Relaxed structures: Pm-3m YbIn(100) on Fm-3m Cu(100)

1 cell of YbIn(100) on 2 of Cu(100), with [001] along [001]; the film is strained by −4.6% and −4.6% in the plane and +7.7% along its normal. The learned potential PET-MAD placed the film on the substrate, for up to three pairs of terminations. DFT then relaxed up to 6 Å on each side of the interface, with the rest of the substrate held and the rest of the film rigid, and the same atoms of each slab alone.

The interface (14 Cu, 4 In and 4 Yb atoms), relaxed in r2SCAN+rVV10:
22
Lattice="2.5239 2.5239 0 -2.5239 2.5239 0 0 0 40.32" pbc="T T F"
Cu 0 2.523 6.566
Cu 0 5.047 6.566
Cu -1.263 3.784 8.284
Cu 1.261 3.784 8.284
Cu 0.001 0.001 10.062
Cu 0.001 2.525 10.062
Cu -1.262 1.262 11.816
Cu 1.262 1.262 11.816
Cu -2.523 2.524 13.583
Cu 0 2.524 13.583
Cu -1.261 3.786 15.349
Cu -1.261 1.262 15.372
Cu -2.523 2.523 17.132
Cu 0.001 2.524 17.131
In -1.26 1.261 19.148
Yb -1.26 3.785 21.173
In -1.259 1.261 23.207
Yb -1.259 3.785 25.193
In -1.259 1.261 27.209
Yb -1.259 3.782 29.334
In 1.263 3.783 31.509
Yb -1.258 3.781 33.52

The strained slab of Pm-3m YbIn(100) alone (4 In and 4 Yb atoms), relaxed in r2SCAN+rVV10:
8
Lattice="2.5239 2.5239 0 -2.5239 2.5239 0 0 0 28" pbc="T T F"
In -1.257 1.26 6.963
Yb -1.257 3.784 8.914
In -1.256 1.26 10.925
Yb -1.256 3.783 12.979
In -1.256 1.259 14.994
Yb -1.256 3.781 17.119
In -1.258 1.257 19.295
Yb -1.256 3.78 21.306

The interface (14 Cu, 4 In and 4 Yb atoms), relaxed in r2SCAN+rVV10:
22
Lattice="2.5239 2.5239 0 -2.5239 2.5239 0 0 0 40.96" pbc="T T F"
Cu 0 2.523 6.647
Cu 0 5.047 6.647
Cu -1.263 3.784 8.365
Cu 1.261 3.784 8.365
Cu 0.001 0.001 10.143
Cu 0.001 2.525 10.143
Cu -1.262 1.262 11.897
Cu 1.262 1.262 11.897
Cu -2.524 2.524 13.663
Cu 0 2.523 13.663
Cu -1.261 1.261 15.439
Cu -1.261 3.785 15.441
Cu -2.523 2.523 17.216
Cu 0.001 2.522 17.216
Yb -1.257 3.782 19.565
In -1.256 1.257 21.628
Yb -1.256 3.781 23.65
In -1.256 1.257 25.627
Yb -1.256 3.781 27.642
In -1.257 1.257 29.765
Yb -1.255 3.781 31.83
In -1.256 1.256 33.901

The strained slab of Pm-3m YbIn(100) alone (4 In and 4 Yb atoms), relaxed in r2SCAN+rVV10:
8
Lattice="2.5239 2.5239 0 -2.5239 2.5239 0 0 0 28" pbc="T T F"
Yb -1.25 3.777 7.054
In -1.25 1.253 8.961
Yb -1.25 3.777 10.995
In -1.25 1.253 13.029
Yb -1.25 3.777 15.044
In -1.252 1.253 17.168
Yb -1.25 3.777 19.233
In -1.251 1.252 21.303
